Relaxed structures from a DFT study of an O vacancy in a stack of amorphous Al2O3 between TaN(001) electrodes with 4.8 more O per nm²

They can include metastable forms and reference structures, such as a clean host or a free molecule. Learned potentials proposed many of the starting structures, and made any amorphous part.

A periodic cell (Al74N65O122Ta65), relaxed in HSE06:
326
Lattice="11.2093 0 0 0 11.2093 0 0.498 0.6534 28.3626" pbc="T T T"
Ta 2.738 0.467 0.146
N 9.178 1.917 0.07
Ta 0.157 2.515 0.119
N 6.497 3.642 0.123
N 3.982 5.369 0.132
N 1.382 7.027 0.066
Ta 7.854 8.282 0.079
N 10.009 8.883 0.134
N 0.577 0.23 0.158
N 2.322 2.795 0.176
N 5.608 7.925 0.163
Ta 1.07 9.226 0.2
Ta 5.284 10.257 0.153
N 7.425 10.538 0.258
Ta 9.677 11.003 0.264
Ta 8.402 6.312 1.975
N 4.447 3.147 2.125
Ta 10.849 4.424 2.088
N 6.285 5.8 2.09
Ta 3.028 9.672 2.12
Ta 4.858 0.947 2.201
N 7.027 1.603 2.166
Ta 9.249 1.851 2.245
N 8.658 4.078 2.221
N 1.838 4.985 2.244
Ta 1.284 7.239 2.191
N 7.727 8.452 2.233
Ta 0.329 0.271 2.274
N 2.587 0.661 2.319
Ta 6.447 3.75 2.282
Ta 4.085 5.352 2.291
N 10.508 6.6 2.299
N 3.488 7.476 2.261
Ta 5.636 7.781 2.333
Ta 9.907 8.705 2.307
N 0.192 2.389 2.369
Ta 2.383 2.871 2.388
N 0.84 9.368 2.41
N 5.196 9.916 2.376
Ta 7.208 10.649 2.365
N 9.406 10.839 2.363
N 8.91 2.062 4.344
Ta 6.041 5.809 4.296
N 8.235 6.209 4.281
N 3.247 9.7 4.326
Ta 6.863 1.34 4.406
Ta 4.216 3.284 4.373
N 6.458 3.595 4.426
N 10.834 4.507 4.415
Ta 1.946 4.811 4.424
N 1.325 6.962 4.394
Ta 7.922 8.257 4.401
N 10.067 8.921 4.441
Ta 9.606 11.148 4.413
N 0.553 0.147 4.51
Ta 2.705 0.498 4.462
N 4.737 1.097 4.511
N 2.089 2.607 4.514
N 7.569 10.416 4.453
Ta 11.121 2.29 4.607
Ta 8.609 4.197 4.588
N 3.948 5.497 4.589
Ta 10.373 6.687 4.631
Ta 3.371 7.631 4.553
N 5.64 7.967 4.563
Ta 1.08 9.209 4.573
Ta 5.372 10.151 4.552
Ta 9.241 1.894 6.515
Ta 2.901 9.644 6.536
Ta 7.21 10.591 6.539
N 7.079 1.587 6.564
Ta 2.229 2.957 6.629
N 4.441 3.107 6.604
Ta 6.627 3.772 6.574
N 1.812 5.14 6.566
Ta 8.155 6.141 6.611
Ta 1.191 7.194 6.588
Ta 10.011 8.685 6.575
N 9.421 10.879 6.571
Ta 0.376 0.209 6.74
N 2.633 0.648 6.685
N 8.841 4.028 6.709
Ta 11.033 4.405 6.665
N 6.014 5.848 6.673
N 3.437 7.482 6.693
N 7.819 8.383 6.694
N 5.04 10.07 6.73
Ta 4.937 0.999 6.814
N 0.19 2.319 6.766
Ta 3.92 5.234 6.814
N 10.32 6.5 6.839
N 0.828 9.32 6.834
Ta 5.626 7.998 6.853
Ta 6.789 1.386 8.746
N 9.08 1.895 8.708
N 2.984 9.66 8.732
N 7.366 10.543 8.717
Ta 9.708 11.068 8.728
N 2.227 2.735 8.784
Ta 4.425 3.298 8.84
N 6.566 3.602 8.81
N 10.859 4.452 8.763
Ta 1.823 4.896 8.75
N 8.151 6.205 8.824
N 1.371 7.061 8.792
N 9.953 8.817 8.776
Ta 2.48 0.619 8.936
Ta 8.667 4.068 8.866
Ta 3.655 7.578 8.89
Ta 5.228 9.96 8.91
N 0.53 11.316 8.947
N 4.673 0.983 8.963
Ta 11.243 2.285 8.951
N 3.98 5.428 9.03
Ta 10.409 6.67 9.013
Ta 7.702 8.436 9.008
N 5.745 7.788 9.125
Ta 0.859 9.066 9.135
Ta 6.064 5.614 9.363
O 8.822 3.949 10.723
O 6.577 1.299 10.779
O 11.288 2.278 10.823
O 4.157 2.949 10.821
O 8.006 8.751 10.834
O 9.701 11.13 10.845
O 2.737 0.675 10.874
O 1.813 4.923 10.9
O 10.511 6.389 10.868
O 3.459 7.792 10.881
O 0.848 9.205 10.926
O 4.916 10.246 10.887
Al 4.681 0.989 10.986
O 6.163 5.308 11.15
Al 2.839 3.691 11.76
Al 8.907 9.863 11.804
Al 10.637 1.05 11.861
Al 0.59 5.825 11.873
Al 7.677 1.561 12.124
Al 4.109 9.21 12.105
Al 9.582 3.869 12.275
Al 3.196 6.711 12.283
O 9.347 2.116 12.572
Al 2.461 0.718 12.746
O 1.47 7.161 12.664
Al 0.917 9.08 12.713
O 4.379 1.036 12.761
O 6.626 2.849 12.848
Al 6.697 4.726 12.759
O 3.447 5.016 12.836
O 10.188 9.186 12.811
O 7.951 11.09 12.759
O 2.059 2.609 12.917
O 11.165 4.483 12.925
O 2.629 9.892 12.855
O 0.581 11.497 12.982
O 4.423 7.649 13.065
O 8.447 4.858 13.172
O 7.028 6.981 13.197
Al 5.44 1.947 13.831
Al 5.933 8.183 13.836
O 5.17 9.807 13.753
Al 8.445 6.418 14.005
O 5.729 4.855 14.249
Al 0.775 3.54 14.277
Al 3.957 4.539 14.505
O 10.028 7.073 14.468
O 7.983 9.082 14.528
Al 7.931 10.94 14.53
Al 9.944 8.974 14.578
O 2.617 0.412 14.726
O 0.6 9.248 14.659
O 6.632 0.99 14.771
O 4.255 2.743 14.846
Al 3.843 10.283 14.859
Al 0.457 11.453 14.868
O 9.736 11.054 14.975
O 0.769 1.999 15.087
O 2.262 4.106 15.202
Al 2.62 2.141 15.489
O 10.65 4.213 15.575
Al 6.074 5.946 15.59
O 3.995 6.044 15.626
O 7.846 6.151 15.613
O 5.834 7.799 15.606
Al 10.772 5.969 15.675
O 3.142 8.831 15.741
O 1.249 6.498 15.802
Al 1.471 8.286 15.881
Al 7.691 8.778 16.283
O 4.733 10.943 16.383
Al 6.254 0.661 16.481
O 9.602 9.037 16.496
O 7.59 10.631 16.504
Al 4.225 7.653 16.557
Al 2.556 5.322 16.675
O 0.377 11.133 16.689
Al 9.737 11.03 16.893
Al 9.774 3.442 16.977
O 8.157 4.036 17.132
O 9.936 6.327 17.186
O 9.658 1.702 17.264
O 2.536 1.885 17.27
O 6.121 5.415 17.276
O 3.973 4.239 17.412
O 6.224 2.003 17.488
Al 8.094 5.885 17.483
O 0.839 8.384 17.535
O 7.595 7.688 17.638
Al 10.324 7.95 17.722
Al 6.562 3.638 17.822
O 1.562 4.333 17.845
Al 1.517 0.533 17.901
O 3.103 6.83 17.855
O 4.958 8.677 17.87
Al 4.237 10.282 17.977
O 2.602 10.503 18.396
Al 2.967 3.261 18.465
O 10.217 3.888 18.714
Al 4.738 5.282 18.716
Al 6.345 8.062 18.811
O 9.555 10.939 18.76
Al 1.833 7.666 18.86
Al 9.961 1.483 19.016
Al 0.484 4.754 19.104
O 0.53 1.337 19.255
O 8.121 5.553 19.306
O 9.884 8.273 19.329
O 5.961 4.114 19.422
O 0.592 6.464 19.376
O 5.06 10.882 19.408
O 5.621 6.679 19.531
O 7.249 9.284 19.644
O 3.44 4.545 19.813
O 3.042 1.954 19.913
Al 8.983 9.718 20.003
Al 9.041 4.298 20.206
O 9.163 2.349 20.389
O 1.574 8.455 20.437
Al 4.093 0.658 20.515
Al 6.655 5.532 20.536
Al 1.392 2.138 20.588
O 0.984 3.856 20.567
Al 11.046 7.728 20.597
Al 6.408 10.529 20.641
O 8.076 11.045 21.034
O 10.119 5.371 21.269
O 5.645 0.857 21.38
Al 3.806 4.427 21.525
O 7.683 4.383 21.483
O 9.98 9.15 21.468
Al 8.6 1.32 21.74
O 5.076 5.643 21.715
O 7.738 6.987 21.846
O 5.837 9.3 21.846
O 3.438 10.965 21.913
Al 0.676 5.014 21.997
O 0.54 6.932 22.111
O 1.351 1.475 22.181
Al 1.731 8.274 22.333
O 10.074 0.719 22.547
O 4.51 3.148 22.524
O 2.458 5.171 22.55
Al 9.151 6.225 22.567
O 3.502 8.182 22.612
O 1.022 9.923 22.665
Al 5.698 1.855 22.765
Al 6.901 8.198 22.771
Al 10.48 10.188 22.756
O 7.471 2.153 22.851
Al 4.325 6.641 22.927
Al 4.421 9.754 22.873
O 11.29 3.683 23.046
Al 2.068 11.28 23.041
Al 7.599 3.914 23.169
Al 11.158 1.951 23.342
O 8.927 4.893 23.737
O 5.792 7.243 23.781
O 9.786 7.345 23.852
O 7.786 9.072 24.021
O 6.254 4.312 24.205
O 5.501 10.297 24.186
O 1.587 7.953 24.34
O 3.122 10.425 24.344
O 5.053 1.678 24.405
O 4.056 5.589 24.392
O 1.03 0.9 24.545
Al 4.576 3.452 24.497
O 10.286 9.949 24.515
O 9.971 2.441 24.605
Al 10.336 4.22 24.628
O 2.752 3.322 24.691
Al 2.312 5.061 24.651
O 0.512 5.425 24.676
Al 11.315 7.108 24.753
Al 5.763 5.862 24.942
Al 9.212 8.581 25.087
Al 6.784 9.82 25.332
Al 4.545 11.448 25.318
Al 2.452 9.077 25.383
Al 11.27 10.913 25.614
Al 1.976 2.091 25.657
O 10.523 7.731 26.209
Al 9.592 2.344 26.326
O 4.859 3.872 26.292
O 9.576 4.233 26.335
O 3.753 8.355 26.309
O 3.251 1.097 26.369
O 2.407 5.54 26.395
O 6.468 6.448 26.372
O 8.105 9.184 26.402
O 1.313 9.966 26.405
O 7.822 2.071 26.521
O 0.676 2.842 26.516
O 5.815 10.822 26.472
O 10.176 0.616 26.582
Ta 4.917 3.828 28.105
N 8.709 6.765 28.097
N 11.412 5.332 28.193
Ta 2.259 5.545 28.202
Ta 6.669 6.51 28.227
Ta 3.906 8.287 28.184
N 5.262 1.774 28.296
Ta 7.346 2.096 28.292
Ta 9.444 4.73 28.291
Ta 10.721 7.404 28.278
N 3.701 10.302 28.269

A periodic cell (Al74N65O122Ta65), relaxed in HSE06:
326
Lattice="11.2093 0 0 0 11.2093 0 0.498 0.6534 28.3626" pbc="T T T"
N 0.637 0.172 0.1
Ta 2.833 0.624 0.13
N 9.141 1.923 0.149
N 2.335 2.773 0.121
N 6.634 3.666 0.121
N 10.803 4.542 0.069
N 3.872 5.367 0.093
N 8.275 6.149 0.077
N 5.553 7.979 0.068
Ta 7.733 8.337 0.092
Ta 0.964 9.146 0.119
Ta 5.26 10.209 0.118
N 3.106 9.677 0.168
N 7.408 10.564 0.2
Ta 9.658 10.949 0.219
N 5.927 5.839 2.033
Ta 1.284 7.244 2.025
Ta 4.884 0.938 2.137
N 0.274 2.357 2.118
N 4.55 3.185 2.118
N 1.665 5.043 2.06
Ta 0.325 0.252 2.191
N 7.041 1.563 2.231
Ta 3.786 5.265 2.243
N 10.36 6.654 2.23
N 3.539 7.45 2.175
Ta 5.801 7.94 2.202
Ta 10.06 8.869 2.152
N 2.647 0.653 2.274
Ta 9.283 1.908 2.325
Ta 2.388 2.926 2.32
Ta 6.572 3.839 2.278
N 8.724 4.062 2.283
Ta 10.894 4.383 2.286
Ta 8.133 6.185 2.299
N 7.966 8.41 2.327
Ta 2.971 9.518 2.345
N 5.109 9.964 2.32
N 0.888 9.4 2.408
Ta 7.252 10.532 2.359
N 9.418 10.946 2.439
Ta 1.874 4.912 4.248
Ta 11.161 2.307 4.311
Ta 6.193 5.781 4.258
N 1.343 7.019 4.267
N 0.644 0.175 4.44
Ta 2.738 0.813 4.377
N 4.861 1.027 4.449
Ta 6.971 1.357 4.446
Ta 4.264 3.15 4.367
N 6.464 3.551 4.421
N 10.81 4.536 4.442
Ta 3.401 7.607 4.394
Ta 7.692 8.409 4.443
N 9.999 8.873 4.427
N 3.205 9.844 4.441
N 8.995 2.046 4.469
N 2.05 2.817 4.519
N 4.013 5.402 4.455
N 8.358 6.372 4.472
N 5.572 7.907 4.482
Ta 5.406 10.104 4.465
N 7.62 10.514 4.469
Ta 8.565 4.213 4.603
Ta 1.045 9.199 4.593
Ta 9.69 11.108 4.586
Ta 10.482 6.74 4.661
N 4.481 3.096 6.548
N 1.833 5.109 6.472
Ta 2.919 9.584 6.529
N 2.633 0.638 6.645
N 7.078 1.577 6.577
Ta 9.269 1.746 6.622
N 0.117 2.424 6.593
Ta 6.65 3.79 6.584
N 6.013 5.846 6.585
Ta 8.153 6.074 6.643
Ta 1.21 7.18 6.569
N 3.466 7.463 6.621
Ta 10.086 8.66 6.612
Ta 7.221 10.548 6.571
Ta 0.359 0.245 6.654
Ta 2.235 2.943 6.682
N 8.856 3.951 6.698
Ta 11.034 4.533 6.659
Ta 3.902 5.165 6.676
N 7.863 8.358 6.698
N 5.056 10.086 6.676
N 9.422 10.754 6.67
Ta 4.928 1.012 6.773
N 10.29 6.536 6.849
Ta 5.656 8.008 6.786
N 0.865 9.356 6.852
Ta 6.803 1.446 8.74
N 9.104 1.882 8.748
Ta 1.777 4.79 8.718
N 1.39 7.016 8.739
N 3.006 9.618 8.715
N 7.344 10.534 8.708
Ta 9.692 11.059 8.741
N 2.252 2.713 8.85
Ta 4.472 3.197 8.769
N 6.543 3.627 8.821
Ta 8.619 4.044 8.842
N 10.818 4.452 8.762
N 4.049 5.349 8.8
N 8.143 6.198 8.842
N 9.952 8.805 8.788
Ta 2.479 0.675 8.915
N 4.679 0.919 8.937
Ta 11.313 2.337 8.946
Ta 3.611 7.528 8.886
Ta 5.21 9.897 8.882
N 0.5 11.343 8.879
Ta 10.481 6.694 9.01
Ta 7.698 8.411 8.985
N 5.708 7.749 9.079
Ta 0.881 9.049 9.11
Ta 6.099 5.645 9.379
O 8.784 3.933 10.725
O 3.381 7.337 10.712
O 2.743 0.677 10.841
O 6.604 1.316 10.754
O 11.287 2.283 10.804
O 4.21 2.935 10.79
O 7.996 8.761 10.814
Al 4.695 1.007 10.942
O 1.796 4.824 10.863
O 10.571 6.393 10.871
O 0.852 9.188 10.904
O 4.949 10.251 10.9
O 9.696 11.138 10.853
O 6.145 5.32 11.163
Al 2.888 3.693 11.74
Al 8.895 9.865 11.8
Al 10.633 1.07 11.861
Al 0.665 5.816 11.855
Al 7.695 1.58 12.105
Al 9.584 3.902 12.253
Al 3.273 6.785 12.34
Al 4.247 9.594 12.384
O 9.355 2.139 12.576
Al 2.451 0.722 12.73
O 4.415 0.964 12.727
O 1.52 7.178 12.678
Al 0.931 9.074 12.691
Al 6.689 4.687 12.759
O 3.473 5.059 12.827
O 10.175 9.191 12.809
O 2.585 9.965 12.775
O 7.931 11.105 12.761
O 2.137 2.584 12.887
O 6.616 2.829 12.855
O 11.176 4.495 12.923
O 4.5 7.878 12.925
O 0.569 0.321 12.989
O 8.432 4.872 13.169
O 7.019 7.04 13.226
Al 5.436 1.909 13.831
Al 5.989 8.272 13.9
Al 8.42 6.425 14.014
O 5.158 9.922 13.968
O 5.732 4.877 14.247
Al 0.728 3.581 14.317
Al 3.961 4.549 14.498
O 10.008 7.082 14.469
Al 7.929 10.966 14.54
Al 9.952 8.974 14.574
O 7.909 9.118 14.552
O 0.607 9.246 14.645
O 2.666 0.419 14.762
O 6.625 0.994 14.819
O 4.256 2.748 14.812
Al 0.429 11.466 14.865
O 9.732 11.044 14.963
O 0.769 2.01 15.054
O 2.256 4.12 15.171
Al 3.892 10.381 15.173
Al 2.614 2.159 15.463
O 10.631 4.226 15.574
Al 6.032 5.988 15.593
O 3.991 6.087 15.604
O 7.808 6.204 15.623
Al 10.761 5.986 15.68
O 5.803 7.851 15.659
O 1.243 6.512 15.8
O 3.145 8.857 15.792
Al 1.474 8.306 15.889
Al 7.704 8.8 16.327
O 9.604 9.021 16.485
O 7.653 10.665 16.549
Al 6.321 0.7 16.559
Al 2.549 5.326 16.649
O 4.79 11.013 16.603
Al 4.235 7.727 16.652
O 0.37 11.136 16.674
Al 9.723 11.025 16.898
Al 9.744 3.45 16.99
O 8.132 4.069 17.101
O 2.529 1.879 17.235
O 9.913 6.333 17.18
O 9.651 1.702 17.262
O 6.087 5.463 17.281
O 3.952 4.243 17.361
O 6.285 2.05 17.533
Al 8.074 5.907 17.484
O 0.844 8.37 17.544
O 7.576 7.706 17.676
Al 10.334 7.941 17.729
Al 6.536 3.699 17.83
O 1.529 4.321 17.787
Al 1.543 0.51 17.89
O 3.139 6.824 17.877
O 4.949 8.772 18.002
Al 4.294 10.429 18.274
O 2.599 10.453 18.349
Al 2.956 3.248 18.428
O 10.199 3.894 18.708
Al 4.661 5.34 18.683
O 9.579 10.906 18.758
Al 1.836 7.646 18.875
Al 6.337 8.068 18.877
Al 9.995 1.446 19.003
Al 0.498 4.717 19.095
O 0.556 1.306 19.235
O 8.069 5.497 19.296
O 9.878 8.236 19.332
O 5.838 4.126 19.399
O 0.575 6.434 19.355
O 5.592 6.679 19.569
O 3.311 4.65 19.715
O 7.238 9.303 19.674
O 5.084 11.15 19.678
O 3.077 2 19.877
Al 8.997 9.679 20.016
Al 9.016 4.25 20.194
O 9.208 2.299 20.378
Al 6.586 5.462 20.526
O 1.585 8.394 20.457
Al 1.44 2.085 20.572
O 0.942 3.794 20.56
Al 11.045 7.664 20.61
Al 6.434 10.512 20.759
Al 4.356 1.172 21.002
O 8.162 10.975 21.066
O 10.06 5.294 21.308
O 7.594 4.232 21.398
Al 3.643 4.383 21.4
O 10.011 9.046 21.479
Al 8.705 1.262 21.722
O 4.966 5.517 21.721
O 5.921 0.708 21.816
O 7.697 6.857 21.865
O 5.88 9.169 21.898
Al 0.588 4.9 22.023
O 3.543 11.072 22.012
O 4.207 2.815 22.079
O 0.554 6.841 22.1
O 1.358 1.41 22.171
Al 1.759 8.17 22.344
O 10.139 0.583 22.549
O 2.346 4.959 22.554
Al 9.086 6.099 22.62
O 3.538 8.148 22.626
O 1.092 9.839 22.682
Al 4.461 9.744 22.844
Al 10.538 10.063 22.759
Al 6.903 8.046 22.873
O 7.722 2.035 22.997
O 11.151 3.532 23.021
Al 4.405 6.614 22.967
Al 2.109 11.224 23.026
Al 7.45 3.787 23.068
Al 11.166 1.826 23.339
Al 6.453 0.819 23.505
O 8.781 4.722 23.722
Al 4.513 3.084 23.838
O 5.851 7.039 23.86
O 9.774 7.177 23.902
O 5.99 4.127 23.983
O 7.826 8.944 24.059
O 5.651 10.418 24.085
O 5.105 1.557 24.422
O 3.897 5.696 24.395
O 1.579 7.829 24.354
O 3.21 10.316 24.377
O 1.076 0.814 24.548
Al 2.293 4.938 24.536
O 10.351 9.795 24.507
O 9.926 2.249 24.64
O 2.865 3.197 24.571
Al 10.218 4.04 24.597
O 0.464 5.253 24.586
Al 11.319 6.945 24.776
Al 5.557 5.551 25.113
Al 9.231 8.451 25.114
Al 7.09 10.107 25.286
Al 2.49 8.944 25.37
Al 4.508 11.34 25.354
Al 8.759 1.178 25.458
Al 2.064 2.017 25.587
Al 11.299 10.801 25.603
O 9.543 4.534 26.253
O 2.26 5.375 26.342
O 10.55 7.587 26.254
O 3.288 1.051 26.387
O 5.019 4.196 26.368
O 6.515 6.357 26.373
O 3.796 8.368 26.357
O 8.193 9.158 26.443
O 1.36 9.889 26.371
O 7.724 2.135 26.5
O 0.839 2.847 26.46
O 5.761 10.721 26.471
O 10.062 11.622 26.491
Ta 9.34 4.619 28.024
Ta 4.943 3.853 28.136
Ta 2.236 5.548 28.127
N 5.371 1.771 28.228
Ta 6.692 6.564 28.19
N 1.768 7.624 28.167
Ta 3.853 8.184 28.243
Ta 7.407 2.133 28.314
Ta 0.53 3.002 28.314
Ta 10.866 7.515 28.328
N 10.417 9.517 28.341

A periodic cell (Al74N65O123Ta65), relaxed in HSE06:
327
Lattice="11.2093 0 0 0 11.2093 0 0.498 0.6534 28.3626" pbc="T T T"
N 1.388 7.032 0.037
N 0.622 0.22 0.062
Ta 2.761 0.482 0.143
N 6.616 3.687 0.144
N 10.893 4.589 0.081
N 4.003 5.414 0.129
Ta 7.898 8.327 0.069
N 10.039 8.908 0.142
Ta 5.258 10.206 0.131
N 9.224 1.97 0.159
N 2.339 2.788 0.173
N 5.641 7.928 0.156
Ta 1.092 9.219 0.16
N 7.431 10.588 0.217
Ta 9.704 11.078 0.226
Ta 8.437 6.351 2.023
N 0.261 2.372 2.103
N 4.469 3.188 2.11
N 1.907 5.04 2.103
N 6.301 5.82 2.073
Ta 3.079 9.727 2.095
Ta 0.401 0.253 2.22
Ta 4.927 0.992 2.249
N 7.097 1.653 2.177
Ta 1.292 7.245 2.157
N 7.739 8.505 2.22
N 2.655 0.676 2.344
Ta 6.479 3.789 2.316
N 8.707 4.129 2.289
Ta 4.098 5.394 2.298
N 10.534 6.615 2.298
N 3.498 7.523 2.267
Ta 5.667 7.793 2.34
Ta 9.912 8.739 2.315
Ta 7.207 10.691 2.317
N 9.438 10.934 2.337
Ta 9.303 1.965 2.36
Ta 2.388 2.88 2.375
Ta 10.981 4.421 2.355
N 0.876 9.365 2.375
N 5.205 9.952 2.376
Ta 1.807 4.821 4.279
Ta 6.022 5.835 4.298
N 8.239 6.264 4.331
N 3.247 9.706 4.316
Ta 6.89 1.393 4.399
Ta 11.171 2.343 4.38
Ta 4.212 3.309 4.354
N 6.443 3.622 4.446
N 1.332 7.01 4.389
Ta 7.902 8.3 4.381
N 10.066 8.951 4.424
N 7.545 10.457 4.42
Ta 9.579 11.167 4.439
N 0.535 0.158 4.477
Ta 2.66 0.502 4.507
N 4.729 1.107 4.53
N 8.944 2.111 4.473
N 2.121 2.614 4.546
N 10.769 4.549 4.525
Ta 1.09 9.239 4.542
Ta 8.571 4.245 4.621
N 3.898 5.494 4.579
Ta 3.373 7.633 4.586
N 5.633 7.995 4.565
Ta 5.366 10.165 4.562
Ta 10.395 6.737 4.65
N 1.857 5.126 6.496
Ta 2.888 9.665 6.536
Ta 7.193 10.607 6.536
N 7.049 1.612 6.567
Ta 9.219 1.809 6.585
N 11.305 2.42 6.624
N 4.415 3.129 6.598
Ta 6.614 3.794 6.595
Ta 8.115 6.142 6.634
Ta 1.177 7.14 6.625
Ta 10.004 8.689 6.559
N 9.405 10.829 6.586
Ta 0.339 0.262 6.719
N 2.613 0.664 6.694
Ta 2.199 2.98 6.66
N 8.833 4.013 6.718
Ta 11.051 4.512 6.689
N 5.986 5.878 6.669
N 3.423 7.503 6.715
N 7.8 8.395 6.678
N 5.019 10.111 6.741
Ta 4.922 1.04 6.815
Ta 3.925 5.245 6.788
Ta 5.608 8.035 6.845
N 0.81 9.311 6.783
N 10.265 6.541 6.859
N 9.069 1.92 8.728
Ta 1.755 4.898 8.741
N 2.959 9.672 8.732
N 7.343 10.564 8.71
Ta 9.677 11.085 8.731
Ta 6.776 1.431 8.754
N 2.209 2.741 8.797
Ta 4.423 3.284 8.834
N 6.537 3.637 8.833
N 10.809 4.465 8.779
N 8.118 6.226 8.848
N 1.341 7.076 8.805
N 9.935 8.817 8.752
Ta 2.453 0.643 8.949
Ta 11.255 2.293 8.93
Ta 8.642 4.099 8.87
Ta 3.636 7.597 8.911
Ta 5.209 9.972 8.917
N 0.489 11.322 8.936
N 4.653 0.988 8.969
N 3.981 5.431 8.972
Ta 10.393 6.678 9.043
Ta 7.687 8.448 8.999
N 5.724 7.799 9.117
Ta 0.83 9.096 9.119
Ta 6.055 5.636 9.407
O 8.787 3.967 10.735
O 6.569 1.318 10.779
O 11.262 2.29 10.798
O 4.148 2.963 10.812
O 7.998 8.778 10.815
O 9.676 11.15 10.849
O 2.711 0.697 10.862
O 1.784 4.908 10.893
O 10.493 6.408 10.89
O 3.444 7.773 10.871
O 0.783 9.194 10.903
O 4.903 10.256 10.896
Al 4.669 1.011 10.982
O 6.132 5.323 11.186
Al 2.827 3.701 11.763
Al 8.888 9.88 11.814
Al 10.623 1.076 11.861
Al 0.587 5.826 11.878
Al 7.67 1.569 12.127
Al 4.085 9.282 12.164
Al 9.553 3.898 12.285
Al 3.195 6.743 12.307
O 9.332 2.139 12.575
O 4.37 1.047 12.742
O 1.459 7.171 12.658
Al 0.889 9.082 12.7
Al 2.451 0.698 12.761
Al 6.673 4.693 12.78
O 3.443 5.04 12.828
O 10.164 9.195 12.813
O 2.549 9.927 12.752
O 7.93 11.104 12.771
O 2.053 2.61 12.91
O 6.612 2.84 12.866
O 11.146 4.491 12.923
O 0.553 0.319 12.993
O 4.406 7.715 13.075
O 8.411 4.892 13.178
O 7 7.071 13.212
Al 5.422 1.929 13.844
O 5.107 9.866 13.831
Al 5.906 8.25 13.885
Al 8.4 6.459 14.008
Al 0.759 3.548 14.281
O 5.72 4.886 14.257
Al 3.951 4.561 14.509
O 10.005 7.077 14.458
Al 9.935 8.972 14.585
O 7.959 9.112 14.553
O 0.591 9.244 14.648
Al 7.928 10.954 14.55
O 2.663 0.412 14.732
O 6.61 0.98 14.799
O 4.247 2.76 14.832
Al 0.417 11.465 14.874
O 9.732 11.06 14.973
O 0.775 2.001 15.081
Al 3.899 10.347 15.068
O 2.254 4.128 15.175
Al 2.618 2.147 15.479
O 10.637 4.216 15.559
Al 6.016 6 15.603
O 4 6.092 15.625
O 7.794 6.225 15.617
Al 10.764 5.974 15.664
O 5.81 7.877 15.667
O 1.243 6.514 15.795
O 3.139 8.859 15.777
Al 1.47 8.307 15.885
Al 7.684 8.78 16.311
Al 6.298 0.685 16.535
O 9.602 9.027 16.495
O 7.632 10.654 16.533
O 4.774 10.987 16.546
Al 2.55 5.332 16.654
Al 4.227 7.744 16.653
O 0.375 11.126 16.682
Al 9.726 11.015 16.899
Al 9.753 3.447 16.973
O 8.137 4.064 17.086
O 2.543 1.865 17.245
O 9.915 6.33 17.165
O 9.657 1.699 17.258
O 6.096 5.458 17.282
O 3.961 4.242 17.36
O 6.268 2.043 17.503
Al 8.077 5.904 17.473
O 0.838 8.372 17.54
O 7.581 7.703 17.678
Al 10.328 7.937 17.725
Al 6.542 3.687 17.813
O 1.542 4.315 17.787
Al 1.549 0.496 17.896
O 3.134 6.837 17.877
O 4.955 8.776 18.003
Al 4.3 10.434 18.246
Al 2.969 3.244 18.427
O 2.606 10.443 18.362
O 10.21 3.899 18.692
Al 4.678 5.331 18.679
O 9.583 10.908 18.757
Al 1.836 7.662 18.868
Al 6.345 8.071 18.874
Al 10.005 1.448 18.995
Al 0.507 4.72 19.085
O 0.564 1.3 19.24
O 8.084 5.502 19.281
O 9.882 8.232 19.334
O 5.861 4.118 19.392
O 0.589 6.435 19.355
O 5.601 6.678 19.564
O 3.329 4.639 19.712
O 7.252 9.306 19.668
O 5.098 11.155 19.66
O 3.089 1.995 19.878
Al 9.007 9.682 20.013
Al 9.032 4.259 20.176
O 9.221 2.31 20.361
Al 6.607 5.466 20.511
O 1.576 8.41 20.451
Al 1.454 2.086 20.567
O 0.955 3.795 20.552
Al 11.047 7.661 20.606
Al 6.448 10.51 20.75
Al 4.371 1.157 20.997
O 8.178 10.984 21.068
O 10.082 5.306 21.29
O 7.623 4.261 21.391
Al 3.662 4.37 21.393
O 10.018 9.058 21.48
Al 8.715 1.283 21.71
O 4.979 5.506 21.713
O 5.922 0.669 21.832
O 7.713 6.851 21.842
O 5.89 9.154 21.877
Al 0.623 4.919 21.998
O 3.542 11.063 22.004
O 4.226 2.798 22.072
O 0.575 6.844 22.095
O 1.382 1.437 22.181
Al 1.76 8.191 22.325
O 2.377 4.974 22.548
O 10.157 0.627 22.552
Al 9.102 6.098 22.603
O 3.537 8.151 22.605
O 1.091 9.859 22.675
Al 10.539 10.097 22.747
Al 6.889 8.012 22.845
Al 4.473 9.736 22.821
O 7.715 2.076 22.936
Al 4.374 6.598 22.943
O 11.183 3.587 23.035
Al 2.117 11.231 23.024
Al 7.461 3.805 23.055
Al 11.193 1.871 23.332
Al 6.506 0.802 23.51
O 8.791 4.739 23.734
Al 4.541 3.054 23.825
O 5.832 7.016 23.829
O 9.81 7.169 23.884
O 5.994 4.126 23.977
O 7.796 8.831 24.087
O 5.622 10.361 24.091
O 1.587 7.853 24.338
O 5.138 1.534 24.419
O 3.891 5.721 24.405
O 3.196 10.32 24.385
O 10.346 9.808 24.495
O 1.082 0.824 24.554
O 2.898 3.207 24.571
Al 10.245 4.104 24.619
Al 2.318 4.946 24.587
O 9.991 2.318 24.663
O 0.506 5.272 24.659
O 7.797 11.464 24.676
Al 11.343 6.965 24.773
Al 5.555 5.557 25.076
Al 9.246 8.437 25.097
Al 7.029 9.97 25.286
Al 4.53 11.321 25.347
Al 2.486 8.954 25.358
Al 8.877 1.323 25.551
Al 2.104 2.011 25.57
Al 11.318 10.785 25.593
O 10.574 7.627 26.237
O 9.59 4.545 26.311
O 6.511 6.355 26.343
O 3.782 8.273 26.322
O 3.313 1.046 26.368
O 0.895 2.878 26.445
O 5.012 4.199 26.362
O 2.332 5.425 26.408
O 8.236 9.184 26.436
O 1.366 9.879 26.395
O 7.759 2.201 26.539
O 5.791 10.683 26.476
O 10.102 11.63 26.511
Ta 4.944 3.885 28.127
Ta 9.386 4.689 28.093
Ta 2.311 5.551 28.205
Ta 6.703 6.518 28.157
N 8.743 6.798 28.163
Ta 3.955 8.256 28.175
N 3.69 10.286 28.243
N 5.314 1.776 28.334
Ta 7.385 2.159 28.343
Ta 0.634 3.072 28.281
Ta 10.743 7.428 28.33
